Relaxed structures from a DFT study of Zn on Re's site at the I2 stacking fault on (0001) in Re (P63/mmc)

They can include metastable forms and reference structures, such as a clean host or a free molecule. Learned potentials proposed many of the starting structures, and made any amorphous part.

A guest at one site (Re143Zn), relaxed in r2SCAN:
144
Lattice="8.2762 -4.7783 0 0 9.5565 0 -1.3794 -0.7964 26.7764" pbc="T T T"
Re 6.895 -2.384 -0.002
Re 5.522 -0.004 -0.002
Re 2.758 4.785 -0.002
Re 1.383 7.163 -0.002
Re 6.896 -3.982 2.204
Re 2.758 -1.594 2.206
Re 4.136 0.797 2.205
Re 6.896 0.796 2.21
Re -0.001 3.185 2.206
Re 2.758 3.184 2.205
Re 4.137 5.574 2.21
Re 0 7.963 2.204
Re 5.516 -1.593 2.263
Re 1.378 0.795 2.275
Re 5.517 3.185 2.265
Re 1.378 5.574 2.263
Re 4.129 -2.39 4.459
Re 6.903 -2.39 4.457
Re -0.006 -0.003 4.455
Re 2.77 -0.002 4.455
Re 5.518 0.013 4.456
Re 1.383 2.4 4.455
Re 4.137 2.389 4.46
Re 6.911 2.388 4.457
Re -0.005 4.77 4.459
Re 2.77 4.772 4.456
Re 5.524 4.791 4.457
Re 1.382 7.174 4.457
Re 5.52 -1.595 6.645
Re 1.378 0.796 6.612
Re 5.515 3.184 6.646
Re 1.378 5.578 6.645
Re 6.899 -3.984 6.729
Re 2.76 -1.59 6.729
Re 4.135 0.793 6.729
Re 6.895 0.796 6.702
Re 0.003 3.185 6.729
Re 2.754 3.184 6.729
Re 4.137 5.573 6.702
Re -0.001 7.967 6.729
Re 4.151 -2.389 8.909
Re 6.889 -2.382 8.917
Re 0.018 0.011 8.903
Re 2.744 0.012 8.901
Re 5.527 -0.007 8.909
Re 1.382 2.37 8.901
Re 4.151 2.397 8.913
Re 6.89 2.388 8.909
Re 0.007 4.789 8.909
Re 2.758 4.79 8.909
Re 5.513 4.773 8.909
Re 1.382 7.157 8.917
Re 6.869 -3.983 11.136
Re 2.77 -1.617 11.137
Re 4.165 0.797 11.135
Re -0.015 3.207 11.137
Re 2.772 3.209 11.135
Re -0.015 7.94 11.136
Re 5.523 -1.597 11.185
Zn 1.38 0.797 11.172
Re 6.897 0.794 11.151
Re 5.508 3.18 11.185
Re 1.378 5.582 11.185
Re 4.136 5.576 11.151
Re 5.501 -3.182 13.385
Re 1.378 -0.817 13.409
Re 4.125 -0.788 13.367
Re 6.885 -0.787 13.386
Re -0.019 1.602 13.409
Re 2.778 1.604 13.414
Re 5.535 1.596 13.385
Re 1.381 3.966 13.367
Re 4.149 3.995 13.385
Re 6.909 3.989 13.367
Re -0.005 6.355 13.385
Re 2.761 6.356 13.386
Re 4.134 -2.388 15.606
Re 6.897 -2.393 15.614
Re -0.003 -0.002 15.614
Re 2.754 -0.003 15.627
Re 5.509 -0.004 15.617
Re 1.374 2.386 15.627
Re 4.13 2.384 15.604
Re 6.894 2.391 15.618
Re -0.001 4.774 15.606
Re 2.751 4.773 15.617
Re 5.518 4.775 15.618
Re 1.376 7.17 15.614
Re 1.378 -0.796 17.848
Re 0 1.592 17.848
Re 2.761 1.594 17.846
Re 5.515 -3.184 17.851
Re 4.142 -0.8 17.856
Re 6.899 -0.794 17.85
Re 5.517 1.595 17.851
Re 1.378 3.987 17.856
Re 4.139 3.98 17.851
Re 6.896 3.982 17.854
Re 0 6.368 17.851
Re 2.762 6.372 17.85
Re 4.134 -2.391 20.089
Re 6.893 -2.39 20.066
Re -0.004 -0.002 20.091
Re 2.756 -0.001 20.061
Re 5.514 -0.001 20.065
Re 1.377 2.387 20.061
Re 4.138 2.389 20.091
Re 6.895 2.387 20.064
Re -0.003 4.776 20.089
Re 2.756 4.776 20.065
Re 5.515 4.778 20.064
Re 1.377 7.164 20.066
Re 5.521 -3.185 22.311
Re 1.385 -0.797 22.314
Re 4.14 -0.791 22.311
Re 6.895 -0.798 22.313
Re 0.003 1.598 22.314
Re 2.757 1.592 22.314
Re 5.524 1.593 22.312
Re 1.385 3.981 22.311
Re 4.142 3.988 22.312
Re 6.896 3.981 22.313
Re 0.002 6.374 22.311
Re 2.756 6.37 22.313
Re 4.136 -2.391 24.511
Re -0.002 -0.001 24.507
Re 5.514 -0.001 24.549
Re 4.136 2.388 24.51
Re -0.002 4.777 24.511
Re 2.756 4.776 24.549
Re 6.895 -2.391 24.551
Re 2.756 -0.001 24.553
Re 1.377 2.388 24.553
Re 6.895 2.387 24.552
Re 5.515 4.778 24.552
Re 1.377 7.167 24.551
Re 2.768 -3.18 26.772
Re -1.37 -0.791 26.77
Re 1.378 -0.791 26.771
Re 0.004 1.588 26.771
Re 2.767 1.598 26.771
Re 5.515 1.598 26.774
Re -1.37 3.987 26.772
Re 4.141 3.977 26.774

A guest at one site (Re143Zn), relaxed in r2SCAN:
144
Lattice="8.2762 -4.7783 0 0 9.5565 0 -1.3794 -0.7964 26.7764" pbc="T T T"
Re 4.141 -2.389 0.028
Re 0.002 0.001 0.042
Re 4.139 2.39 0.028
Re 0.001 4.78 0.028
Re 6.886 -3.979 2.228
Re 2.753 -1.592 2.23
Re 5.523 -1.592 2.231
Re 1.387 0.801 2.227
Re 4.135 0.787 2.229
Re 6.889 0.801 2.228
Re -0.002 3.181 2.23
Re 2.749 3.187 2.229
Re 5.519 3.186 2.231
Re 1.383 5.579 2.231
Re 4.138 5.566 2.228
Re -0.003 7.953 2.228
Re 4.132 -2.383 4.43
Re 0.001 0.001 4.355
Re 4.148 2.395 4.431
Re 0.002 4.77 4.43
Re 6.898 -2.391 4.493
Re 2.758 0.004 4.493
Re 5.52 0.002 4.467
Re 1.383 2.386 4.493
Re 6.904 2.392 4.493
Re 2.762 4.779 4.467
Re 5.523 4.783 4.493
Re 1.378 7.169 4.493
Re 6.911 -3.99 6.685
Re 2.774 -1.6 6.695
Re 5.516 -1.594 6.689
Re 1.366 0.788 6.685
Re 4.138 0.797 6.69
Re 6.898 0.796 6.69
Re 0.001 3.202 6.695
Re 2.759 3.185 6.69
Re 5.502 3.177 6.693
Re 1.378 5.574 6.689
Re 4.138 5.576 6.69
Re 0 7.98 6.685
Re 4.126 -2.378 8.923
Re 6.869 -2.39 8.895
Zn 0.002 0.001 8.942
Re 2.774 0.031 8.895
Re 5.522 0.002 8.907
Re 1.414 2.387 8.895
Re 4.158 2.401 8.922
Re 6.919 2.368 8.894
Re 0.003 4.762 8.923
Re 2.763 4.781 8.907
Re 5.51 4.808 8.894
Re 1.364 7.144 8.895
Re 6.883 -3.973 11.172
Re 2.753 -1.586 11.153
Re 5.514 -1.587 11.155
Re 1.397 0.807 11.174
Re 4.147 0.797 11.155
Re 6.895 0.79 11.153
Re 0.003 3.177 11.153
Re 2.764 3.193 11.155
Re 5.523 3.189 11.153
Re 1.382 5.569 11.155
Re 4.132 5.576 11.153
Re 0.001 7.948 11.172
Re 5.518 -3.186 13.369
Re 1.389 -0.801 13.392
Re 4.138 -0.8 13.369
Re 6.902 -0.796 13.357
Re 0.001 1.604 13.392
Re 2.759 1.593 13.359
Re 5.515 1.595 13.37
Re 1.377 3.984 13.369
Re 4.139 3.979 13.37
Re 6.888 3.977 13.374
Re 0 6.372 13.369
Re 2.762 6.375 13.357
Re 4.135 -2.392 15.632
Re 6.894 -2.389 15.624
Re -0.003 -0.002 15.628
Re 2.756 0.002 15.623
Re 5.517 -0.002 15.63
Re 1.38 2.385 15.623
Re 4.133 2.386 15.632
Re 6.897 2.391 15.623
Re -0.004 4.777 15.632
Re 2.757 4.778 15.63
Re 5.519 4.777 15.623
Re 1.378 7.165 15.624
Re 5.52 -3.186 17.833
Re 1.381 -0.796 17.831
Re 4.141 -0.796 17.834
Re 0.001 1.594 17.831
Re 5.516 1.593 17.831
Re 1.381 3.984 17.834
Re 4.138 3.981 17.831
Re 0.001 6.373 17.833
Re 6.898 -0.796 17.857
Re 2.758 1.592 17.86
Re 6.896 3.982 17.859
Re 2.76 6.372 17.857
Re 4.138 -2.389 20.081
Re 6.894 -2.395 20.082
Re 0.001 0.001 20.075
Re 2.755 -0.006 20.081
Re 5.511 0.001 20.081
Re 1.372 2.388 20.081
Re 4.14 2.39 20.081
Re 6.894 2.384 20.082
Re 0 4.778 20.081
Re 2.756 4.772 20.081
Re 5.512 4.779 20.082
Re 1.373 7.168 20.082
Re 5.518 -3.186 22.321
Re 1.38 -0.795 22.323
Re 4.139 -0.796 22.316
Re 6.898 -0.797 22.283
Re 0.002 1.592 22.323
Re 2.759 1.593 22.282
Re 5.518 1.593 22.321
Re 1.38 3.983 22.316
Re 4.139 3.982 22.321
Re 6.897 3.982 22.274
Re 0 6.372 22.321
Re 2.759 6.372 22.283
Re 4.129 -2.394 24.543
Re 6.893 -2.385 24.544
Re -0.008 -0.005 24.546
Re 2.756 0.003 24.543
Re 5.518 -0.005 24.543
Re 1.38 2.385 24.543
Re 4.128 2.383 24.545
Re 6.892 2.393 24.544
Re -0.009 4.773 24.543
Re 2.754 4.781 24.543
Re 5.518 4.772 24.544
Re 1.381 7.162 24.544
Re 5.52 -3.183 26.751
Re 1.382 -0.796 26.75
Re 4.14 -0.796 26.763
Re 0.001 1.595 26.75
Re 5.518 1.594 26.751
Re 1.381 3.983 26.763
Re 4.14 3.981 26.751
Re 0.003 6.372 26.751

A guest at one site (Re143Zn), relaxed in r2SCAN:
144
Lattice="8.2762 -4.7783 0 0 9.5565 0 -1.3794 -0.7964 26.7764" pbc="T T T"
Re 8.273 -0.004 -0.002
Re 4.139 2.39 -0.002
Re 4.133 7.167 -0.002
Re 5.521 -1.597 2.213
Re 1.376 0.794 2.151
Re 6.894 0.795 2.242
Re 5.508 3.18 2.211
Re 1.377 5.58 2.213
Re 4.136 5.573 2.242
Re 6.897 -3.987 2.263
Re 2.757 -1.59 2.263
Re 4.133 0.792 2.263
Re 0.002 3.183 2.263
Re 2.752 3.183 2.263
Re -0.004 7.966 2.263
Re 0.01 0.006 4.448
Re 2.751 0.007 4.448
Re 1.381 2.379 4.448
Re 4.142 -2.389 4.453
Re 6.888 -2.383 4.463
Re 5.521 -0.001 4.456
Re 4.152 2.397 4.461
Re 6.896 2.389 4.454
Re 0.002 4.781 4.453
Re 2.76 4.782 4.456
Re 5.517 4.778 4.454
Re 1.38 7.156 4.463
Re 6.884 -4.013 6.686
Re 2.788 -1.589 6.686
Re 5.538 -1.606 6.701
Zn 1.378 0.796 6.681
Re 4.146 0.765 6.685
Re 6.895 0.795 6.687
Re 0.018 3.209 6.686
Re 2.736 3.208 6.685
Re 5.493 3.171 6.702
Re 1.378 5.599 6.701
Re 4.136 5.574 6.687
Re -0.033 7.968 6.686
Re 4.14 -2.388 8.906
Re 6.897 -2.386 8.905
Re 0.007 0.004 8.913
Re 2.755 0.005 8.914
Re 5.521 0.001 8.906
Re 1.382 2.383 8.914
Re 4.144 2.393 8.907
Re 6.899 2.389 8.906
Re 0.002 4.78 8.906
Re 2.761 4.781 8.906
Re 5.519 4.78 8.906
Re 1.382 7.166 8.905
Re 6.901 -3.986 11.132
Re 2.758 -1.586 11.132
Re 4.132 0.794 11.133
Re 0.005 3.182 11.132
Re 2.754 3.182 11.133
Re -0.001 7.969 11.132
Re 5.528 -1.599 11.154
Re 1.38 0.797 11.216
Re 6.897 0.797 11.153
Re 5.506 3.179 11.155
Re 1.38 5.587 11.154
Re 4.138 5.575 11.153
Re 5.518 -3.186 13.377
Re 1.379 -0.801 13.377
Re 4.139 -0.797 13.371
Re 6.899 -0.796 13.375
Re -0.004 1.594 13.377
Re 2.764 1.596 13.379
Re 5.517 1.592 13.377
Re 1.38 3.983 13.371
Re 4.137 3.982 13.377
Re 6.896 3.982 13.37
Re -0.001 6.372 13.377
Re 2.76 6.372 13.375
Re 4.136 -2.391 15.63
Re 6.892 -2.388 15.624
Re -0.002 -0.001 15.629
Re 2.756 -0.001 15.616
Re 5.515 -0.003 15.621
Re 1.377 2.387 15.616
Re 4.138 2.389 15.635
Re 6.894 2.389 15.62
Re -0.002 4.777 15.63
Re 2.755 4.777 15.621
Re 5.516 4.776 15.62
Re 1.378 7.163 15.624
Re 5.521 -3.186 17.842
Re 1.382 -0.796 17.843
Re 4.14 -0.793 17.843
Re 6.898 -0.796 17.845
Re 0.002 1.595 17.843
Re 2.759 1.593 17.846
Re 5.521 1.592 17.843
Re 1.383 3.982 17.843
Re 4.14 3.985 17.843
Re 6.897 3.982 17.846
Re 0.001 6.374 17.842
Re 2.76 6.372 17.845
Re 4.138 -2.391 20.067
Re 6.896 -2.391 20.09
Re -0.001 -0.001 20.061
Re 2.757 -0.001 20.09
Re 5.515 -0.002 20.085
Re 1.378 2.388 20.09
Re 4.137 2.388 20.066
Re 6.895 2.388 20.09
Re -0.002 4.779 20.067
Re 2.756 4.777 20.085
Re 5.515 4.777 20.09
Re 1.378 7.168 20.09
Re 5.517 -3.182 22.311
Re 1.379 -0.792 22.307
Re 4.142 -0.798 22.31
Re 6.903 -0.793 22.307
Re 0.003 1.591 22.307
Re 2.765 1.596 22.307
Re 5.516 1.596 22.309
Re 1.38 3.986 22.31
Re 4.14 3.979 22.309
Re 6.903 3.985 22.306
Re 0.003 6.369 22.311
Re 2.765 6.375 22.307
Re 6.894 -2.391 24.532
Re 2.756 0 24.531
Re 5.515 -0.002 24.538
Re 1.378 2.387 24.531
Re 6.894 2.387 24.531
Re 2.755 4.777 24.538
Re 5.514 4.777 24.531
Re 1.376 7.165 24.532
Re 4.135 -2.391 24.57
Re -0.003 -0.002 24.584
Re 4.135 2.388 24.57
Re -0.003 4.776 24.57
Re 5.522 -3.185 26.771
Re 1.389 -0.798 26.77
Re 4.14 -0.788 26.771
Re 0.004 1.601 26.77
Re 5.527 1.592 26.771
Re 1.387 3.979 26.771
Re 4.142 3.99 26.771
Re 6.894 3.98 26.772
Re 0.003 6.375 26.771

A guest at one site (Re143Zn), relaxed in r2SCAN:
144
Lattice="8.2762 -4.7783 0 0 9.5565 0 -1.3794 -0.7964 26.7764" pbc="T T T"
Re 6.891 -2.383 0.001
Re 4.15 2.396 -0.002
Re 1.382 7.16 0.001
Re 6.885 -4.016 2.228
Re 2.787 -1.585 2.229
Re 5.536 -1.606 2.225
Zn 1.377 0.795 2.22
Re 4.145 0.763 2.228
Re 6.895 0.793 2.228
Re 0.021 3.206 2.229
Re 2.733 3.208 2.228
Re 5.493 3.171 2.226
Re 1.377 5.598 2.225
Re 4.134 5.575 2.228
Re -0.035 7.97 2.228
Re 6.891 -2.384 4.449
Re 1.381 7.16 4.449
Re 4.141 -2.387 4.454
Re 0.012 0.007 4.457
Re 2.749 0.009 4.458
Re 5.52 0 4.453
Re 1.382 2.376 4.458
Re 4.149 2.396 4.451
Re 6.898 2.39 4.453
Re 0.003 4.78 4.454
Re 2.76 4.781 4.453
Re 5.519 4.779 4.453
Re 6.897 -3.988 6.657
Re 2.759 -1.59 6.657
Re 5.524 -1.598 6.696
Re 4.134 0.79 6.658
Re 6.896 0.795 6.68
Re 0.003 3.185 6.657
Re 2.751 3.185 6.658
Re 5.507 3.179 6.696
Re 1.378 5.583 6.696
Re 4.137 5.574 6.68
Re -0.006 7.967 6.657
Re 1.378 0.796 6.77
Re 4.136 -2.389 8.905
Re 6.9 -2.388 8.904
Re -0.003 -0.002 8.908
Re 2.766 -0.002 8.909
Re 5.518 0.006 8.905
Re 1.381 2.397 8.909
Re 4.14 2.39 8.904
Re 6.904 2.389 8.905
Re -0.001 4.776 8.905
Re 2.765 4.776 8.905
Re 5.521 4.785 8.905
Re 1.382 7.17 8.904
Re 5.515 -1.591 11.138
Re 1.379 0.796 11.126
Re 5.519 3.186 11.139
Re 1.38 5.572 11.138
Re 6.894 -3.982 11.164
Re 2.759 -1.594 11.166
Re 4.14 0.798 11.165
Re 6.897 0.795 11.155
Re -0.001 3.186 11.166
Re 2.761 3.186 11.165
Re 4.137 5.575 11.155
Re -0.002 7.962 11.164
Re 5.516 -3.183 13.373
Re 1.379 -0.794 13.375
Re 4.14 -0.795 13.377
Re 6.895 -0.799 13.376
Re 0.002 1.591 13.375
Re 2.759 1.593 13.377
Re 5.52 1.595 13.374
Re 1.381 3.983 13.377
Re 4.142 3.983 13.374
Re 6.894 3.98 13.379
Re 0.002 6.369 13.373
Re 2.756 6.371 13.376
Re 4.136 -2.392 15.623
Re 6.897 -2.391 15.631
Re -0.002 -0.001 15.618
Re 2.757 -0.002 15.634
Re 5.515 0 15.629
Re 1.377 2.389 15.634
Re 4.135 2.387 15.622
Re 6.895 2.387 15.633
Re -0.003 4.778 15.623
Re 2.758 4.776 15.629
Re 5.515 4.778 15.633
Re 1.378 7.168 15.631
Re 5.518 -3.183 17.847
Re 1.38 -0.793 17.845
Re 4.142 -0.797 17.846
Re 6.9 -0.794 17.843
Re 0.003 1.591 17.845
Re 2.762 1.595 17.844
Re 5.517 1.594 17.846
Re 1.38 3.985 17.846
Re 4.139 3.981 17.846
Re 6.899 3.983 17.842
Re 0.003 6.37 17.847
Re 2.762 6.373 17.843
Re 4.135 -2.391 20.099
Re 6.895 -2.391 20.076
Re -0.002 -0.001 20.114
Re 2.758 0 20.075
Re 5.516 -0.001 20.083
Re 1.379 2.389 20.075
Re 4.135 2.388 20.099
Re 6.895 2.388 20.076
Re -0.003 4.777 20.099
Re 2.757 4.778 20.083
Re 5.515 4.777 20.076
Re 1.377 7.166 20.076
Re 5.52 -3.184 22.309
Re 1.386 -0.797 22.308
Re 4.14 -0.79 22.31
Re 6.896 -0.799 22.313
Re 0.003 1.599 22.308
Re 2.761 1.594 22.313
Re 5.525 1.593 22.31
Re 1.385 3.98 22.31
Re 4.142 3.988 22.31
Re 6.895 3.981 22.311
Re 0.003 6.373 22.309
Re 2.756 6.371 22.313
Re 4.142 -2.394 24.538
Re -0.002 -0.001 24.476
Re 4.128 2.383 24.538
Re -0.003 4.784 24.538
Re 6.897 -2.393 24.572
Re 2.753 -0.005 24.573
Re 5.514 -0.002 24.551
Re 1.372 2.386 24.573
Re 6.892 2.391 24.573
Re 2.756 4.777 24.551
Re 5.517 4.773 24.573
Re 1.376 7.17 24.572
Re 2.761 -3.185 26.768
Re -1.371 -0.791 26.765
Re 1.374 -0.789 26.766
Re 4.143 -0.796 26.77
Re 0.004 1.585 26.766
Re 5.519 1.592 26.77
Re -1.378 3.984 26.768
Re 1.382 3.986 26.77
Re 4.138 3.984 26.77

A guest at one site (Re143Zn), relaxed in r2SCAN:
144
Lattice="8.2762 -4.7783 0 0 9.5565 0 -1.3794 -0.7964 26.7764" pbc="T T T"
Re 4.121 -2.375 -0.001
Zn 0.003 0.002 0.002
Re 4.163 2.404 -0.001
Re 0.004 4.757 -0.001
Re 6.903 -3.988 2.233
Re 2.764 -1.598 2.219
Re 5.516 -1.593 2.229
Re 1.372 0.792 2.234
Re 4.139 0.794 2.226
Re 6.895 0.794 2.227
Re -0.002 3.193 2.219
Re 2.757 3.187 2.226
Re 5.507 3.179 2.222
Re 1.379 5.573 2.229
Re 4.135 5.574 2.227
Re -0.002 7.972 2.233
Re 6.899 -2.391 4.427
Re 2.758 0.005 4.427
Re 5.52 0.001 4.447
Re 1.383 2.386 4.427
Re 6.903 2.392 4.427
Re 2.761 4.78 4.447
Re 5.523 4.783 4.427
Re 1.379 7.171 4.427
Re 4.134 -2.384 4.455
Re 0 0 4.516
Re 4.147 2.394 4.455
Re 0.002 4.772 4.455
Re 6.893 -3.981 6.69
Re 2.758 -1.594 6.69
Re 5.52 -1.593 6.686
Re 1.381 0.797 6.687
Re 4.135 0.791 6.688
Re 6.893 0.799 6.688
Re -0.002 3.186 6.69
Re 2.753 3.186 6.688
Re 5.515 3.184 6.687
Re 1.38 5.577 6.686
Re 4.138 5.57 6.688
Re -0.001 7.96 6.69
Re 4.14 -2.388 8.895
Re 6.899 -2.386 8.909
Re 0.002 0.001 8.883
Re 2.761 0.001 8.91
Re 5.52 0.001 8.904
Re 1.382 2.391 8.91
Re 4.14 2.39 8.894
Re 6.897 2.39 8.91
Re 0.002 4.78 8.895
Re 2.76 4.78 8.904
Re 5.519 4.778 8.91
Re 1.383 7.168 8.909
Re 6.897 -3.981 11.157
Re 2.759 -1.592 11.155
Re 5.516 -1.595 11.158
Re 1.379 0.796 11.16
Re 4.139 0.795 11.157
Re 6.896 0.797 11.158
Re 0.001 3.185 11.155
Re 2.758 3.187 11.157
Re 5.513 3.183 11.156
Re 1.377 5.574 11.158
Re 4.138 5.574 11.158
Re 0 7.964 11.157
Re 5.519 -3.188 13.384
Re 1.38 -0.796 13.385
Re 4.138 -0.797 13.381
Re 6.897 -0.798 13.367
Re 0.001 1.593 13.385
Re 2.759 1.593 13.367
Re 5.518 1.593 13.384
Re 1.379 3.982 13.381
Re 4.138 3.982 13.384
Re 6.895 3.981 13.36
Re -0.002 6.373 13.384
Re 2.758 6.372 13.367
Re 4.133 -2.392 15.627
Re 6.893 -2.387 15.628
Re -0.005 -0.003 15.628
Re 2.756 0.001 15.628
Re 5.517 -0.003 15.628
Re 1.379 2.386 15.628
Re 4.131 2.385 15.628
Re 6.894 2.391 15.627
Re -0.005 4.776 15.627
Re 2.756 4.779 15.628
Re 5.518 4.775 15.627
Re 1.379 7.164 15.628
Re 5.52 -3.184 17.835
Re 1.381 -0.796 17.834
Re 4.139 -0.796 17.845
Re 0.002 1.594 17.834
Re 5.517 1.593 17.835
Re 1.38 3.983 17.845
Re 4.139 3.982 17.835
Re 0.002 6.372 17.835
Re 6.898 -0.796 17.869
Re 2.759 1.593 17.869
Re 6.898 3.982 17.886
Re 2.76 6.372 17.869
Re 4.142 -2.389 20.084
Re 6.894 -2.393 20.083
Re 0.005 0.003 20.084
Re 2.754 -0.008 20.083
Re 5.51 0.003 20.082
Re 1.37 2.389 20.083
Re 4.138 2.389 20.086
Re 6.894 2.381 20.081
Re 0.002 4.781 20.084
Re 2.758 4.77 20.082
Re 5.509 4.78 20.081
Re 1.374 7.167 20.083
Re 6.898 3.983 22.226
Re 5.519 -3.188 22.343
Re 1.379 -0.79 22.344
Re 4.14 -0.795 22.321
Re 6.898 -0.805 22.296
Re 0.006 1.59 22.344
Re 2.769 1.599 22.296
Re 5.525 1.594 22.342
Re 1.381 3.983 22.321
Re 4.143 3.988 22.342
Re -0.001 6.373 22.343
Re 2.752 6.376 22.296
Re 4.135 -2.392 24.541
Re 6.894 -2.381 24.548
Re -0.012 -0.007 24.54
Re 2.758 -0.001 24.544
Re 5.516 -0.003 24.543
Re 1.378 2.389 24.544
Re 4.124 2.381 24.545
Re 6.893 2.401 24.541
Re -0.004 4.777 24.541
Re 2.756 4.779 24.543
Re 5.526 4.769 24.541
Re 1.386 7.161 24.548
Re 5.491 -3.193 26.766
Re 1.391 -0.761 26.767
Re 4.143 -0.796 26.768
Re 0.036 1.585 26.767
Re 5.544 1.572 26.767
Re 1.382 3.986 26.768
Re 4.133 4.016 26.767
Re -0.019 6.352 26.766
